Relaxed surfaces of Ca3SnHfO7 (Cc)

Miller indices refer to the conventional cell with roughly a = 19.7 Å, b = 5.6 Å, c = 5.7 Å, beta = 90.1°. A slab's termination, or an adsorbate's site, needn't be the most stable one. Unless it was free, the lattice is the bulk crystal's, which may come from another functional.

A (100) slab (12 Ca, 4 Hf, 28 O and 4 Sn atoms), relaxed in r2SCAN with the first 20 atoms held:
48
Lattice="5.585 0 0 0 5.7412 0 0 0 32.791" pbc="T T F"
O 2.51 1.528 13.013
O 3.075 4.398 13.013
Sn 4.197 2.682 13.461
Sn 1.387 5.552 13.461
O 5.304 0.982 13.888
O 0.281 3.853 13.888
Ca 1.439 2.35 15.24
Ca 4.146 5.221 15.24
O 1.918 0.029 15.42
O 3.667 2.899 15.42
O 4.706 0.01 17.371
O 0.879 2.881 17.371
Ca 4.242 2.337 17.526
Ca 1.343 5.208 17.526
O 2.493 0.925 18.952
O 3.092 3.796 18.952
Hf 1.401 2.64 19.34
Hf 4.184 5.51 19.34
O 5.278 1.522 19.751
O 0.307 4.392 19.751
O 1.917 0.13 7.538
O 3.668 3.001 7.538
Ca 1.545 2.374 7.72
Ca 4.04 5.245 7.72
O 5.248 0.962 9.081
O 0.337 3.832 9.081
Hf 4.207 2.702 9.465
Hf 1.378 5.573 9.465
O 2.451 1.637 9.862
O 3.134 4.508 9.862
Ca 4.126 0.131 11.508
O 4.75 2.49 11.495
Ca 1.459 3.002 11.508
O 0.835 5.361 11.495
Ca 1.33 0.066 21.361
O 1.96 2.416 21.355
Ca 4.255 2.937 21.361
O 3.625 5.287 21.355
O 5.272 1.487 22.883
O 0.313 4.358 22.883
Sn 1.422 2.602 23.325
Sn 4.163 5.472 23.325
O 2.458 0.855 23.727
O 3.127 3.726 23.727
Ca 4.338 2.246 25.05
Ca 1.247 5.117 25.05
O 4.698 0 25.255
O 0.887 2.871 25.255

A (010) slab (24 Ca, 8 Hf, 56 O and 8 Sn atoms), relaxed in r2SCAN:
96
Lattice="5.7412 0 0 -0.1387 19.7213 0 0 0 25.6281" pbc="T T F"
O 3.748 1.951 7.735
O 4.594 11.601 7.736
O 3.598 17.76 7.745
O 4.628 8.109 7.759
O 0.309 0.021 7.948
Ca 2.616 0.01 8.329
O 3.039 5.882 8.295
Ca 5.429 6.061 8.302
O 2.933 13.828 8.256
Ca 5.351 13.631 8.37
Ca 2.574 3.693 8.623
Ca 0.021 9.884 8.56
Ca 2.442 15.982 8.618
Hf 5.317 17.871 8.629
Sn 5.475 1.844 8.663
Hf 2.955 7.833 8.73
Sn 2.893 11.875 8.719
O 0.192 3.826 8.759
O 2.368 9.888 8.795
O 0.065 15.897 8.751
O 1.007 7.468 9.635
O 1.045 12.279 9.664
O 1.582 1.604 9.778
O 1.513 18.076 9.77
O 4.523 18.153 10.402
O 4.618 1.541 10.471
O 3.821 7.663 10.483
O 3.836 12.116 10.504
O 3.095 3.926 10.828
O 3.015 15.78 10.825
O 5.475 9.883 10.895
Ca 5.436 3.709 11.268
Ca 5.34 15.979 11.259
Ca 0.326 0.013 11.397
Sn 2.829 1.987 11.427
Hf -0.015 7.855 11.382
Sn -0.07 11.865 11.396
Hf 2.684 17.723 11.401
Ca 2.527 5.996 11.493
Ca 2.461 13.681 11.472
Ca 3.134 9.887 11.562
O 0.143 5.864 11.875
O 0.111 13.851 11.873
O 2.633 0.021 11.993
O 1.679 8.251 12.497
O 1.646 11.427 12.501
O 1.04 17.284 12.548
O 1.166 2.482 12.555
O 4.036 2.482 13.073
O 4.55 8.251 13.131
O 4.516 11.427 13.127
O 3.91 17.284 13.08
O 5.503 0.021 13.635
O 3.013 5.864 13.753
O 2.981 13.851 13.755
Ca 5.397 5.996 14.135
Ca 0.264 9.887 14.066
Ca 3.197 0.013 14.231
Sn 5.7 1.987 14.201
Hf 2.856 7.855 14.246
Sn 2.8 11.865 14.232
Ca 5.332 13.681 14.156
Hf 5.555 17.723 14.228
Ca 2.565 3.709 14.36
Ca 2.47 15.979 14.369
O 2.605 9.883 14.733
O 0.225 3.926 14.8
O 0.144 15.78 14.803
O 0.95 7.663 15.146
O 0.966 12.116 15.124
O 1.747 1.541 15.157
O 1.652 18.153 15.226
O 4.452 1.604 15.85
O 4.384 18.076 15.858
O 3.878 7.468 15.993
O 3.916 12.279 15.964
O 5.239 9.888 16.833
O 3.063 3.826 16.869
Hf 0.084 7.833 16.898
Sn 0.023 11.875 16.91
O 2.936 15.897 16.877
Sn 2.604 1.844 16.965
Ca 5.445 3.693 17.005
Ca 5.313 15.982 17.01
Hf 2.446 17.871 16.999
Ca 2.891 9.884 17.068
Ca 5.487 0.01 17.3
O 0.168 5.882 17.333
Ca 2.558 6.061 17.327
Ca 2.48 13.631 17.258
O 0.062 13.828 17.372
O 3.179 0.021 17.68
O 0.877 1.951 17.893
O 1.758 8.109 17.869
O 1.724 11.601 17.892
O 0.727 17.76 17.883

A (110) slab (12 Ca, 4 Hf, 28 O and 4 Sn atoms), relaxed in r2SCAN with the first 18 atoms held:
48
Lattice="5.7412 0 0 -0.0694 10.2485 0 0 0 26.5162" pbc="T T F"
O 4.468 9.372 11.249
Hf 2.778 5.667 11.362
Ca 0.199 7.627 11.843
O 1.064 4.996 12.308
O 3.038 1.278 12.475
O 2.558 7.455 12.453
Sn 2.751 9.497 12.451
Ca 5.36 0.974 12.887
O 3.935 4.833 12.884
Ca 2.476 3.148 13.602
O 1.052 9.606 13.632
O 0.149 2.871 14.006
Hf 5.649 4.908 14.041
O 5.429 7.003 14.05
O 3.922 9.453 14.173
Ca 3.07 6.83 14.659
Sn 5.622 8.741 15.121
O 1.661 5.006 15.205
O 3.642 6.902 7.828
O 0.203 4.925 8.241
Ca 2.447 5.074 8.242
O 0.279 8.721 8.539
Hf 5.376 6.747 8.693
O 3.759 0.408 8.854
Ca 2.565 8.598 8.986
Sn 5.483 0.007 9.724
O 1.611 6.566 9.894
O 3.022 3.977 10.162
Ca 2.576 1.693 10.282
Ca 5.476 4.07 10.447
O 0.2 1.831 10.473
O 4.58 6.351 10.462
O 1.501 9.67 10.77
O 4.453 4.717 15.723
Ca 2.59 0.086 15.958
O 3.004 2.354 15.997
O 1.656 8.056 15.969
Ca 5.37 2.448 16.177
O 0.155 0.188 16.297
O 4.412 7.821 16.577
Hf 2.518 4.176 16.749
Ca 5.407 5.855 17.524
O 0.806 3.785 17.581
Sn 2.495 7.706 17.788
O 3.104 5.783 17.933
Ca 5.291 9.329 18.216
O 3.041 9.554 18.209
O 0.749 7.516 18.682

A (001) slab (12 Ca, 4 Hf, 28 O and 4 Sn atoms), relaxed in r2SCAN with the first 20 atoms held:
48
Lattice="5.585 0 0 2.7925 9.8609 0 0 0 25.9629" pbc="T T F"
Ca 4.136 3.844 11.222
Ca 6.938 6.131 11.219
O 0.83 0.014 11.331
Hf 1.392 2.033 11.537
Sn 4.18 7.912 11.537
Ca 4.122 0.018 11.842
O 1.914 4.004 11.764
O 4.71 5.954 11.769
O 5.286 2.429 12.69
O 2.512 7.493 12.712
O 2.485 1.634 13.292
O 5.303 8.371 13.251
Ca 1.449 3.865 14.092
Ca 4.232 6.151 14.089
O 4.755 0.034 14.201
Hf 4.193 2.053 14.407
Sn 6.99 7.932 14.408
O 3.671 4.024 14.635
O 6.46 5.974 14.639
Ca 1.463 0.038 14.713
O 2.434 1.789 7.727
O 5.237 8.109 7.667
O 7.606 9.851 8.362
Ca 1.597 3.744 8.462
Ca 4.382 6.173 8.469
Hf 4.093 1.892 8.723
Sn 6.896 7.985 8.712
O 3.887 3.969 8.768
O 6.673 5.925 8.78
Ca 4.231 9.85 8.824
O 5.938 2.368 9.744
O 3.076 7.529 9.739
O 3.17 1.637 10.433
O 5.906 8.315 10.444
O 5.979 2.33 15.41
O 3.163 7.657 15.386
O 3.136 1.666 16.123
O 5.866 8.371 16.114
Ca 4.066 3.886 17.116
Ca 6.888 6.176 17.119
O 1.157 0.058 17.2
Hf 1.246 2.145 17.182
Sn 4.054 7.886 17.189
O 1.873 4.001 17.399
O 4.679 6.033 17.414
Ca 4.324 0.065 17.51
O 5.14 2.158 18.13
O 2.353 7.867 18.181
